Relaxed surfaces of InTl3S4O16F4 (P-1)

Miller indices refer to the conventional cell with roughly a = 7.3 Å, b = 7.8 Å, c = 7.8 Å, alpha = 90.0°, beta = 119.9°, gamma = 90.0°. A slab's termination, or an adsorbate's site, needn't be the most stable one. Unless it was free, the lattice is the bulk crystal's, which may come from another functional.

A (110) slab (12 F, 3 In, 48 O, 12 S and 9 Tl atoms), relaxed in r2SCAN+rVV10:
84
Lattice="7.8014 0 0 3.4145 10.3117 0 0 0 29.6008" pbc="T T F"
O 2.561 0.759 8.191
O 4.272 6.089 8.187
O 5.34 3.873 8.424
O 7.109 8.914 8.584
O 4.959 0.621 8.69
O 6.648 5.862 8.722
S 5.29 5.275 8.897
S 3.604 0.03 8.95
F 7.648 1.694 9.208
F 9.316 6.863 9.346
Tl 5.661 2.234 9.994
Tl 1.763 1.894 10.117
In 7.413 7.328 10.063
Tl 3.512 7.086 10.189
O 4.9 5.314 10.345
O 3.251 0.192 10.395
F 3.63 2.907 10.477
O 8.791 3.964 10.533
F 5.499 7.953 10.602
O 10.618 9.146 10.555
O 7.512 5.73 11.541
O 8.415 8.594 11.469
O 5.873 0.56 11.577
O 6.626 3.45 11.558
S 7.844 4.304 11.631
S 9.612 9.446 11.63
O 0.921 1.139 12.033
O 2.603 6.21 12.039
O 8.476 4.036 12.946
O 10.227 9.135 12.946
O 4.589 6.871 13.213
S 1.715 0.874 13.255
O 2.88 1.785 13.279
O 3.844 4.575 13.319
S 3.406 5.977 13.262
O 5.593 9.787 13.253
F 5.631 2.49 14.143
F 7.398 7.613 14.05
O 0.836 1.088 14.437
O 2.565 6.254 14.458
In 3.749 3.045 14.8
Tl 7.649 3.045 14.8
Tl 5.456 8.201 14.8
Tl 9.357 8.201 14.8
O 8.347 10.149 15.143
O 6.662 5.003 15.163
F 1.866 3.601 15.458
F 3.515 8.79 15.551
S 4.092 0.113 16.339
O 3.653 1.516 16.282
O 4.617 4.305 16.322
S 5.782 5.217 16.346
O 5.319 6.615 16.348
O 6.323 9.532 16.387
O 6.823 2.055 16.655
O 8.487 7.267 16.655
O 6.577 4.952 17.567
O 8.309 10.192 17.562
S 7.455 1.787 17.97
O 8.673 2.641 18.043
O 9.425 5.53 18.024
S 9.102 6.957 17.971
O 7.787 0.361 18.06
O 10.299 7.809 18.132
O 8.095 7.257 19.045
F 5.413 8.449 18.999
O 6.508 2.127 19.068
F 3.867 3.184 19.124
O 4.247 5.899 19.206
O 2.598 0.777 19.256
Tl 7.4 9.317 19.412
Tl 5.734 4.197 19.484
In 3.499 9.075 19.538
Tl 1.837 3.857 19.607
F 9.397 9.539 20.254
F 7.651 4.396 20.393
S 2.207 0.815 20.704
S 3.893 6.061 20.651
O 0.849 0.229 20.879
O 2.538 5.469 20.911
O 3.803 7.488 21.017
O 2.157 2.218 21.176
O 3.226 0.002 21.414
O 4.936 5.332 21.409

A (110) slab (20 F, 5 In, 80 O, 20 S and 15 Tl atoms), relaxed in r2SCAN+rVV10 with the first 52 atoms held:
140
Lattice="7.8014 0 0 3.4145 10.3117 0 0 0 39.059" pbc="T T F"
O 6.773 5.03 15.27
O 8.415 10.158 15.262
F 1.863 3.553 15.473
F 3.511 8.748 15.554
O 4.574 4.473 16.185
O 6.225 9.708 16.269
S 4.078 0.152 16.39
O 3.795 1.597 16.372
S 5.807 5.257 16.381
O 5.481 6.696 16.439
O 6.846 2.063 16.658
O 8.538 7.307 16.675
O 6.457 4.875 17.655
O 8.149 10.118 17.672
S 7.502 1.718 17.94
O 9.515 5.486 17.891
S 9.189 6.924 17.949
O 7.785 0.273 17.958
O 0.968 2.473 18.061
O 2.62 7.709 18.145
F 3.683 3.434 18.776
F 5.331 8.628 18.856
O 6.58 2.023 19.068
O 8.222 7.152 19.06
Tl 1.738 3.98 19.53
Tl 5.638 3.98 19.53
In 3.445 9.136 19.53
Tl 7.346 9.136 19.53
O 3.055 0.809 19.999
O 4.696 5.938 19.991
F 9.361 9.644 20.203
F 7.594 4.527 20.283
O 0.855 0.252 20.914
O 2.507 5.487 20.998
S 2.088 1.037 21.11
S 3.774 6.243 21.119
O 3.492 7.688 21.101
O 1.762 2.475 21.168
O 4.82 3.086 21.404
O 6.542 8.154 21.387
O 2.739 0.654 22.384
O 4.431 5.898 22.401
O 5.796 1.265 22.62
S 5.47 2.703 22.678
O 7.481 6.364 22.687
S 7.199 7.809 22.669
O 8.466 8.564 22.79
O 6.703 3.488 22.874
F 3.379 9.525 23.505
F 1.612 4.408 23.586
O 4.503 2.931 23.789
O 6.276 8.114 23.797
O 2.569 0.774 8.193
O 4.28 6.103 8.189
O 5.341 3.883 8.422
O 7.103 8.922 8.583
O 4.966 0.622 8.692
O 6.655 5.868 8.725
S 5.296 5.285 8.899
S 3.608 0.038 8.952
F 7.658 1.717 9.199
F 9.323 6.884 9.341
Tl 5.67 2.244 9.987
Tl 1.774 1.912 10.113
In 7.42 7.339 10.063
Tl 3.52 7.101 10.185
O 4.903 5.32 10.345
O 3.254 0.199 10.395
F 3.645 2.91 10.493
O 8.809 3.982 10.54
F 5.507 7.955 10.619
O 10.629 9.165 10.558
O 6.637 3.464 11.55
O 7.52 5.746 11.541
O 8.423 8.612 11.463
O 5.88 0.579 11.573
S 7.853 4.319 11.631
S 9.618 9.464 11.628
O 0.934 1.185 12.034
O 2.608 6.261 12.038
O 10.228 9.159 12.947
O 8.475 4.056 12.952
O 5.497 9.737 13.21
S 1.694 0.845 13.259
O 2.904 1.692 13.343
O 3.738 4.523 13.271
S 3.382 5.95 13.264
O 4.615 6.775 13.271
F 7.399 7.644 14.038
F 5.634 2.53 14.126
O 0.798 1.068 14.427
O 2.532 6.239 14.45
In 3.748 3.04 14.807
Tl 7.651 3.046 14.792
Tl 5.454 8.194 14.806
Tl 9.356 8.209 14.785
Tl 3.626 4.915 24.267
In 7.529 4.921 24.252
Tl 5.335 10.063 24.274
Tl 9.238 10.078 24.253
O 0.944 1.722 24.609
O 2.677 6.892 24.632
F 5.643 5.431 24.933
F 3.878 0.317 25.021
O 8.373 6.269 25.716
O 6.662 1.186 25.788
S 7.894 2.011 25.795
O 7.538 3.438 25.788
S 9.583 7.116 25.8
O 9.194 8.536 25.85
O 2.802 3.904 26.107
O 4.464 9.113 26.112
O 0.867 1.7 27.021
O 2.542 6.775 27.025
S 3.424 3.642 27.428
S 5.073 8.808 27.431
O 3.757 2.215 27.518
O 4.64 4.497 27.509
O 5.397 7.381 27.486
O 6.269 9.661 27.596
F 5.769 0.006 28.44
O 2.468 3.978 28.519
O 4.062 9.108 28.501
F 7.632 5.051 28.566
O 6.373 2.641 28.714
O 8.023 7.762 28.664
Tl 7.757 0.86 28.875
Tl 9.503 6.049 28.946
In 3.857 0.622 28.997
Tl 5.607 5.717 29.072
F 1.954 1.077 29.719
F 3.619 6.244 29.86
S 7.669 7.923 30.107
S 5.981 2.676 30.16
O 4.622 2.092 30.334
O 6.311 7.339 30.367
O 7.588 9.351 30.476
O 5.936 4.078 30.637
O 6.997 1.858 30.87
O 8.708 7.187 30.866
